Relaxed structures from a DFT study of the reaction Hf* + 2 GaCl3(g) → [2 Ga in Hf's place, with 2 Cl adsorbed]* + HfCl4(g) at a top Hf atom (originally bonded to 6 O) on bare monoclinic HfO2(-111)

They can include metastable forms and reference structures, such as a clean host or a free molecule. Learned potentials proposed many of the starting structures, and made any amorphous part.

A slab (Cl2Ga2Hf35O72), relaxed in r2SCAN+rVV10 with the first 36 atoms held:
111
Lattice="11.8704 0 0 -4.9449 11.0328 0 0 0 27.5" pbc="T T F"
O 7.925 3.174 6
O 2.319 6.852 6
O -3.286 10.529 6
O 10.59 0.415 6.448
O 4.985 4.093 6.448
O -0.62 7.771 6.448
O 4.385 0.5 6.553
O -1.22 4.177 6.553
O 5.045 7.855 6.553
O 8.164 0.628 6.949
Hf 9.442 2.306 6.904
O 2.559 4.306 6.949
Hf 3.837 5.984 6.904
O -3.046 7.983 6.949
Hf -1.768 9.662 6.904
O 1.771 1.988 7.136
O 8.036 5.665 7.136
O 2.431 9.343 7.136
Hf 3.791 2.556 7.16
Hf -1.815 6.234 7.16
Hf 4.451 9.911 7.16
Hf 6.25 0.095 7.445
Hf 0.579 0.316 7.425
Hf 0.645 3.773 7.445
Hf 6.844 3.994 7.425
Hf 6.91 7.45 7.445
Hf 1.239 7.671 7.425
O 5.826 2.099 7.943
O 0.221 5.776 7.943
O 6.486 9.454 7.943
O -0.571 2.208 8.154
O 5.695 5.886 8.154
O 0.089 9.564 8.154
O 8.513 3.061 8.492
O 2.908 6.738 8.492
O -2.697 10.416 8.492
O 3.736 2.891 9.133
O -1.867 6.579 9.127
O 4.394 10.247 9.131
O 6.64 0.191 9.503
O 1.035 3.858 9.49
O 7.301 7.521 9.503
O 0.233 0.269 9.736
O 6.5 3.935 9.74
O 0.881 7.625 9.722
Hf 5.492 2.025 10.039
Hf -0.118 5.705 10.025
Hf 6.136 9.381 10.043
O 4.211 0.436 10.185
O -1.405 4.118 10.176
O 4.881 7.776 10.181
Hf -0.291 2.253 10.274
Hf 5.985 5.909 10.278
Hf 0.372 9.602 10.271
Hf 8.549 3.516 10.514
Hf 2.937 7.228 10.489
Hf -2.673 10.89 10.489
O 9.652 1.664 10.581
O 4.044 5.343 10.568
O -1.572 9.034 10.583
Hf 2.766 3.769 10.733
Hf -2.838 7.435 10.738
Hf 8.381 0.072 10.755
O 2.402 9.196 11.043
O 1.762 1.835 11.07
O 8.055 5.484 11.078
O 7.226 1.925 11.314
O 1.626 5.611 11.254
O -3.987 9.281 11.265
O 4.5 2.879 11.645
O -1.08 6.584 11.628
O 5.148 10.198 11.653
O -0.178 2.866 12.211
O 6.019 6.385 12.276
O 0.377 10.106 12.279
O 3.249 7.239 12.584
O -2.412 10.966 12.616
O 8.939 3.483 12.706
O 2.422 3.707 12.832
O -3.176 7.393 12.821
O 3.087 11.027 12.827
Hf 1.349 1.797 13.247
Hf 7.7 5.456 13.348
Hf 2.032 5.715 13.3
Hf 2.055 9.163 13.343
Hf -3.62 9.381 13.313
Hf 7.596 1.988 13.389
O 0.171 0.153 13.503
Ga -1.119 3.846 13.543
Hf 4.442 3.237 13.609
O 6.499 3.788 13.571
Hf -1.126 6.974 13.589
O 0.897 7.507 13.601
Hf 5.092 10.477 13.684
O 0.133 5.236 13.789
O 6.365 8.798 13.805
O 5.66 1.503 13.864
Hf 5.086 7.114 13.872
Hf -0.555 10.85 13.87
O 3.892 5.279 14.22
O -2.274 5.403 14.214
O -1.745 9.004 14.211
O 3.18 1.726 14.308
O 3.9 8.951 14.328
O 9.259 1.322 14.494
O -0.09 2.635 14.696
O 6.623 6.264 14.768
O 0.972 9.986 14.761
Ga 10.534 1.83 15.775
Cl 6.064 10.78 16.368
Cl 9.716 3.119 17.261

A slab (Cl2Ga2Hf35O72), relaxed in r2SCAN+rVV10 with the first 36 atoms held:
111
Lattice="11.8704 0 0 -4.9449 11.0328 0 0 0 27.5" pbc="T T F"
O 7.925 3.174 6
O 2.319 6.852 6
O -3.286 10.529 6
O 10.59 0.415 6.448
O 4.985 4.093 6.448
O -0.62 7.771 6.448
O 4.385 0.5 6.553
O -1.22 4.177 6.553
O 5.045 7.855 6.553
O 8.164 0.628 6.949
Hf 9.442 2.306 6.904
O 2.559 4.306 6.949
Hf 3.837 5.984 6.904
O -3.046 7.983 6.949
Hf -1.768 9.662 6.904
O 1.771 1.988 7.136
O 8.036 5.665 7.136
O 2.431 9.343 7.136
Hf 3.791 2.556 7.16
Hf -1.815 6.234 7.16
Hf 4.451 9.911 7.16
Hf 6.25 0.095 7.445
Hf 0.579 0.316 7.425
Hf 0.645 3.773 7.445
Hf 6.844 3.994 7.425
Hf 6.91 7.45 7.445
Hf 1.239 7.671 7.425
O 5.826 2.099 7.943
O 0.221 5.776 7.943
O 6.486 9.454 7.943
O -0.571 2.208 8.154
O 5.695 5.886 8.154
O 0.089 9.564 8.154
O 8.513 3.061 8.492
O 2.908 6.738 8.492
O -2.697 10.416 8.492
O 3.735 2.894 9.131
O -1.871 6.572 9.127
O 4.389 10.245 9.127
O 6.635 0.191 9.503
O 1.032 3.852 9.493
O 7.305 7.523 9.501
O 0.236 0.273 9.732
O 6.499 3.935 9.743
O 0.882 7.628 9.717
Hf 5.5 2.025 10.049
Hf -0.119 5.706 10.022
Hf 6.141 9.377 10.021
O 4.21 0.434 10.182
O -1.399 4.115 10.218
O 4.884 7.775 10.172
Hf -0.293 2.254 10.281
Hf 5.987 5.907 10.283
Hf 0.368 9.602 10.272
Hf 8.536 3.501 10.529
Hf 2.94 7.233 10.486
Hf -2.674 10.892 10.484
O 9.65 1.661 10.565
O 4.054 5.338 10.583
O -1.58 9.04 10.585
Hf 2.767 3.764 10.731
Hf -2.843 7.437 10.74
Hf 8.359 0.095 10.752
O 2.399 9.197 11.045
O 1.759 1.831 11.084
O 8.064 5.478 11.085
O 1.632 5.613 11.241
O 7.224 1.931 11.33
O -3.998 9.293 11.278
O 4.474 2.85 11.639
O -1.068 6.613 11.609
O 5.158 10.208 11.617
O -0.188 2.797 12.247
O 6.045 6.423 12.274
O 0.367 10.11 12.282
O 3.263 7.235 12.572
O -2.435 10.983 12.623
O 8.955 3.449 12.73
O 8.011 0.005 12.806
O 2.414 3.704 12.837
O -3.166 7.403 12.818
Hf 1.357 1.779 13.26
Hf 2.042 5.719 13.285
Hf 2.066 9.174 13.34
Hf -3.594 9.376 13.332
O 6.475 3.797 13.431
Hf 7.709 5.443 13.352
Hf 7.634 1.989 13.501
Ga -1.128 3.867 13.532
Hf 4.457 3.244 13.593
Hf -1.105 6.993 13.566
O 0.921 7.516 13.614
Hf 5.129 10.414 13.599
O 0.199 0.139 13.693
O 0.141 5.247 13.723
O 5.678 1.522 13.902
Hf 5.094 7.09 13.877
O 6.403 8.777 13.87
Hf -0.539 10.865 13.879
O 3.903 5.275 14.212
O -2.249 5.442 14.176
O -1.728 9.02 14.214
O 3.185 1.727 14.308
O 3.918 8.933 14.309
O 9.365 1.073 14.476
O -0.232 2.744 14.78
O 6.619 6.222 14.775
O 0.988 10.002 14.761
Ga 10.315 1.981 15.77
Cl 8.374 3.211 15.986
Cl 10.881 0.831 17.465

A slab (Cl2Ga2Hf35O72), relaxed in r2SCAN+rVV10 with the first 36 atoms held:
111
Lattice="11.8704 0 0 -4.9449 11.0328 0 0 0 27.5" pbc="T T F"
O 7.925 3.174 6
O 2.319 6.852 6
O -3.286 10.529 6
O 10.59 0.415 6.448
O 4.985 4.093 6.448
O -0.62 7.771 6.448
O 4.385 0.5 6.553
O -1.22 4.177 6.553
O 5.045 7.855 6.553
O 8.164 0.628 6.949
Hf 9.442 2.306 6.904
O 2.559 4.306 6.949
Hf 3.837 5.984 6.904
O -3.046 7.983 6.949
Hf -1.768 9.662 6.904
O 1.771 1.988 7.136
O 8.036 5.665 7.136
O 2.431 9.343 7.136
Hf 3.791 2.556 7.16
Hf -1.815 6.234 7.16
Hf 4.451 9.911 7.16
Hf 6.25 0.095 7.445
Hf 0.579 0.316 7.425
Hf 0.645 3.773 7.445
Hf 6.844 3.994 7.425
Hf 6.91 7.45 7.445
Hf 1.239 7.671 7.425
O 5.826 2.099 7.943
O 0.221 5.776 7.943
O 6.486 9.454 7.943
O -0.571 2.208 8.154
O 5.695 5.886 8.154
O 0.089 9.564 8.154
O 8.513 3.061 8.492
O 2.908 6.738 8.492
O -2.697 10.416 8.492
O 3.752 2.943 9.119
O -1.868 6.591 9.132
O 4.406 10.264 9.13
O 6.641 0.199 9.495
O 1.032 3.851 9.492
O 7.305 7.537 9.507
O 0.248 0.267 9.726
O 6.492 3.95 9.737
O 0.886 7.63 9.719
Hf 5.492 2.032 10.042
Hf -0.13 5.71 10.039
Hf 6.138 9.377 10.028
O 4.2 0.434 10.092
Hf -0.29 2.236 10.243
O -1.38 4.094 10.209
O 4.874 7.785 10.179
Hf 6.002 5.922 10.312
Hf 0.379 9.604 10.275
Hf 8.529 3.536 10.511
Hf 2.926 7.236 10.494
Hf -2.649 10.887 10.459
O 9.642 1.682 10.555
O 4.064 5.361 10.639
Hf 8.359 0.123 10.746
Hf 2.77 3.793 10.715
O -1.552 9.03 10.657
Hf -2.847 7.403 10.77
O 1.812 1.849 11.037
O 2.44 9.22 11.009
O 8.067 5.504 11.065
O 7.224 1.953 11.291
O 1.618 5.604 11.257
O -3.987 9.295 11.294
O 4.412 2.805 11.634
O -1.131 6.492 11.647
O 5.185 10.245 11.64
O 0.445 10.346 12.21
O -0.224 2.495 12.253
O 6.127 6.523 12.282
O 3.311 7.269 12.612
O -2.384 11.01 12.593
O 8.931 3.56 12.679
O 7.994 0.039 12.811
O 2.368 3.763 12.844
O -3.143 7.395 12.881
O 0.866 7.657 12.938
O 6.413 3.901 13.148
Hf 1.51 1.751 13.175
Hf 2.066 5.791 13.316
Hf 2.111 9.226 13.253
Hf -3.588 9.408 13.325
Hf 7.563 2.067 13.453
Hf 7.791 5.446 13.471
Ga 10.433 2.867 13.57
Hf 4.477 3.329 13.565
Hf -1.026 7.177 13.56
Hf 5.154 10.522 13.606
O 0.289 0.195 13.76
Hf -0.489 10.933 13.838
Hf 5.15 7.163 13.859
O 6.431 8.85 13.901
O 5.682 1.605 13.967
O 9.518 1.372 14.131
O 3.924 5.325 14.178
O -1.689 9.087 14.168
O 3.233 1.764 14.295
O 3.947 9.029 14.29
O -2.047 5.596 14.396
O 0.499 5.954 14.584
O 0.966 9.925 14.696
O -0.118 3.218 14.756
O 6.629 6.25 14.799
Ga -0.661 4.798 15.492
Cl 7.961 3.438 15.557
Cl -0.83 5.116 17.574

A slab (Cl2Ga2Hf35O72), relaxed in r2SCAN+rVV10 with the first 36 atoms held:
111
Lattice="11.8704 0 0 -4.9449 11.0328 0 0 0 27.5" pbc="T T F"
O 7.925 3.174 6
O 2.319 6.852 6
O -3.286 10.529 6
O 10.59 0.415 6.448
O 4.985 4.093 6.448
O -0.62 7.771 6.448
O 4.385 0.5 6.553
O -1.22 4.177 6.553
O 5.045 7.855 6.553
O 8.164 0.628 6.949
Hf 9.442 2.306 6.904
O 2.559 4.306 6.949
Hf 3.837 5.984 6.904
O -3.046 7.983 6.949
Hf -1.768 9.662 6.904
O 1.771 1.988 7.136
O 8.036 5.665 7.136
O 2.431 9.343 7.136
Hf 3.791 2.556 7.16
Hf -1.815 6.234 7.16
Hf 4.451 9.911 7.16
Hf 6.25 0.095 7.445
Hf 0.579 0.316 7.425
Hf 0.645 3.773 7.445
Hf 6.844 3.994 7.425
Hf 6.91 7.45 7.445
Hf 1.239 7.671 7.425
O 5.826 2.099 7.943
O 0.221 5.776 7.943
O 6.486 9.454 7.943
O -0.571 2.208 8.154
O 5.695 5.886 8.154
O 0.089 9.564 8.154
O 8.513 3.061 8.492
O 2.908 6.738 8.492
O -2.697 10.416 8.492
O 3.731 2.918 9.136
O -1.855 6.592 9.132
O 4.407 10.251 9.128
O 6.631 0.187 9.487
O 1.04 3.853 9.506
O 7.313 7.538 9.499
O 0.246 0.273 9.747
O 6.488 3.944 9.739
O 0.89 7.623 9.726
Hf 5.467 2.027 10.036
Hf -0.11 5.703 10.04
Hf 6.156 9.378 10.035
O 4.191 0.44 10.147
O -1.398 4.11 10.166
O 4.882 7.79 10.178
Hf -0.3 2.255 10.285
Hf 5.991 5.926 10.274
Hf 0.376 9.6 10.271
O 9.628 1.672 10.547
Hf 8.535 3.532 10.479
Hf 2.935 7.228 10.495
Hf -2.669 10.894 10.502
O 4.056 5.36 10.604
O -1.555 9.034 10.614
Hf 8.37 0.087 10.722
Hf 2.772 3.781 10.757
Hf -2.815 7.419 10.76
O 8.062 5.511 11.033
O 2.433 9.207 11.012
O 1.758 1.855 11.115
O 7.188 1.902 11.272
O 1.636 5.604 11.28
O -3.983 9.263 11.297
O -1.084 6.513 11.65
O 5.194 10.255 11.644
O 4.486 2.872 11.674
O 0.45 10.254 12.23
O -0.305 2.717 12.267
O 6.101 6.449 12.26
O 8.77 3.512 12.577
O 3.325 7.305 12.611
O -2.387 10.929 12.615
O 8.038 0.01 12.81
O 2.406 3.763 12.876
O -3.121 7.353 12.871
O 0.871 7.558 13.135
Hf 1.379 1.83 13.292
Hf 7.547 1.991 13.319
Hf 7.775 5.437 13.296
Hf 2.134 5.776 13.339
Hf 2.112 9.182 13.278
Hf -3.564 9.368 13.337
Hf 4.451 3.262 13.649
O 6.476 3.815 13.561
Hf -1.029 6.946 13.629
Hf 5.142 10.6 13.612
O 0.245 0.181 13.706
Ga 10.408 3.254 13.666
Hf -0.514 10.851 13.846
Hf 5.19 7.168 13.866
O 6.41 8.876 13.856
O 5.673 1.513 13.955
O -2.051 5.179 14.046
O 4.01 5.345 14.133
O 9.448 1.601 14.161
O -1.676 8.948 14.195
O 3.209 1.704 14.272
O 3.966 9.071 14.307
O 0.535 5.673 14.592
O 0.157 2.889 14.686
O 6.735 6.285 14.732
O 0.98 9.896 14.715
Ga 0.476 4.277 15.855
Cl 2.494 4.07 16.637
Cl -1.085 4.581 17.282

A slab (Cl2Ga2Hf35O72), relaxed in r2SCAN+rVV10 with the first 36 atoms held:
111
Lattice="11.8704 0 0 -4.9449 11.0328 0 0 0 27.5" pbc="T T F"
O 7.925 3.174 6
O 2.319 6.852 6
O -3.286 10.529 6
O 10.59 0.415 6.448
O 4.985 4.093 6.448
O -0.62 7.771 6.448
O 4.385 0.5 6.553
O -1.22 4.177 6.553
O 5.045 7.855 6.553
O 8.164 0.628 6.949
Hf 9.442 2.306 6.904
O 2.559 4.306 6.949
Hf 3.837 5.984 6.904
O -3.046 7.983 6.949
Hf -1.768 9.662 6.904
O 1.771 1.988 7.136
O 8.036 5.665 7.136
O 2.431 9.343 7.136
Hf 3.791 2.556 7.16
Hf -1.815 6.234 7.16
Hf 4.451 9.911 7.16
Hf 6.25 0.095 7.445
Hf 0.579 0.316 7.425
Hf 0.645 3.773 7.445
Hf 6.844 3.994 7.425
Hf 6.91 7.45 7.445
Hf 1.239 7.671 7.425
O 5.826 2.099 7.943
O 0.221 5.776 7.943
O 6.486 9.454 7.943
O -0.571 2.208 8.154
O 5.695 5.886 8.154
O 0.089 9.564 8.154
O 8.513 3.061 8.492
O 2.908 6.738 8.492
O -2.697 10.416 8.492
O 3.742 2.9 9.117
O -1.875 6.567 9.132
O 4.383 10.243 9.134
O 6.633 0.168 9.5
O 1.025 3.855 9.49
O 7.307 7.522 9.504
O 0.239 0.264 9.733
O 6.502 3.938 9.742
O 0.889 7.635 9.719
Hf 5.516 2.018 10.047
Hf -0.127 5.704 10.025
Hf 6.138 9.377 10.023
O 4.212 0.429 10.203
O 4.885 7.78 10.182
Hf -0.292 2.245 10.276
O -1.389 4.11 10.256
Hf 5.998 5.904 10.288
Hf 0.367 9.599 10.272
O 9.651 1.653 10.533
Hf 8.53 3.481 10.54
Hf 2.942 7.239 10.484
Hf -2.675 10.88 10.476
O 4.059 5.35 10.582
O -1.591 9.039 10.572
Hf 2.778 3.774 10.697
Hf 8.354 0.108 10.775
Hf -2.847 7.431 10.754
O 1.783 1.84 11.046
O 8.077 5.472 11.099
O 2.401 9.207 11.078
O 1.635 5.615 11.233
O 7.238 1.909 11.285
O -4.006 9.283 11.302
O 4.457 2.847 11.602
O -1.064 6.635 11.614
O 5.178 10.238 11.625
O -0.228 2.665 12.263
O 6.05 6.428 12.271
O 0.341 10.048 12.297
O 3.238 7.23 12.574
O -2.505 10.98 12.633
O 8.983 3.42 12.758
O 2.419 3.689 12.813
O -3.164 7.386 12.847
O 8.039 0.019 12.877
Hf 1.455 1.812 13.213
O 6.471 3.801 13.261
Hf 2.036 5.707 13.28
Hf 7.718 5.418 13.37
Hf 2.036 9.151 13.352
Hf -3.595 9.357 13.366
Hf 7.659 2.014 13.615
Hf 4.5 3.237 13.551
Ga -1.107 3.788 13.554
O 0.115 5.204 13.628
Hf -1.116 6.954 13.581
Hf 5.072 10.369 13.602
O 0.92 7.48 13.704
O 5.677 1.5 13.778
O 6.382 8.774 13.828
Hf 5.089 7.061 13.869
Hf -0.535 10.866 13.884
O 0.232 0.166 13.994
O 3.904 5.261 14.184
O -2.245 5.404 14.223
O -1.736 9.013 14.221
O 3.238 1.719 14.297
O 3.89 8.905 14.324
O 9.596 1.11 14.502
O 0.125 2.782 14.73
O 6.607 6.205 14.773
O 0.983 10.019 14.774
Ga 11.184 1.335 15.411
Cl 7.751 2.983 15.844
Cl 11.432 0.432 17.301
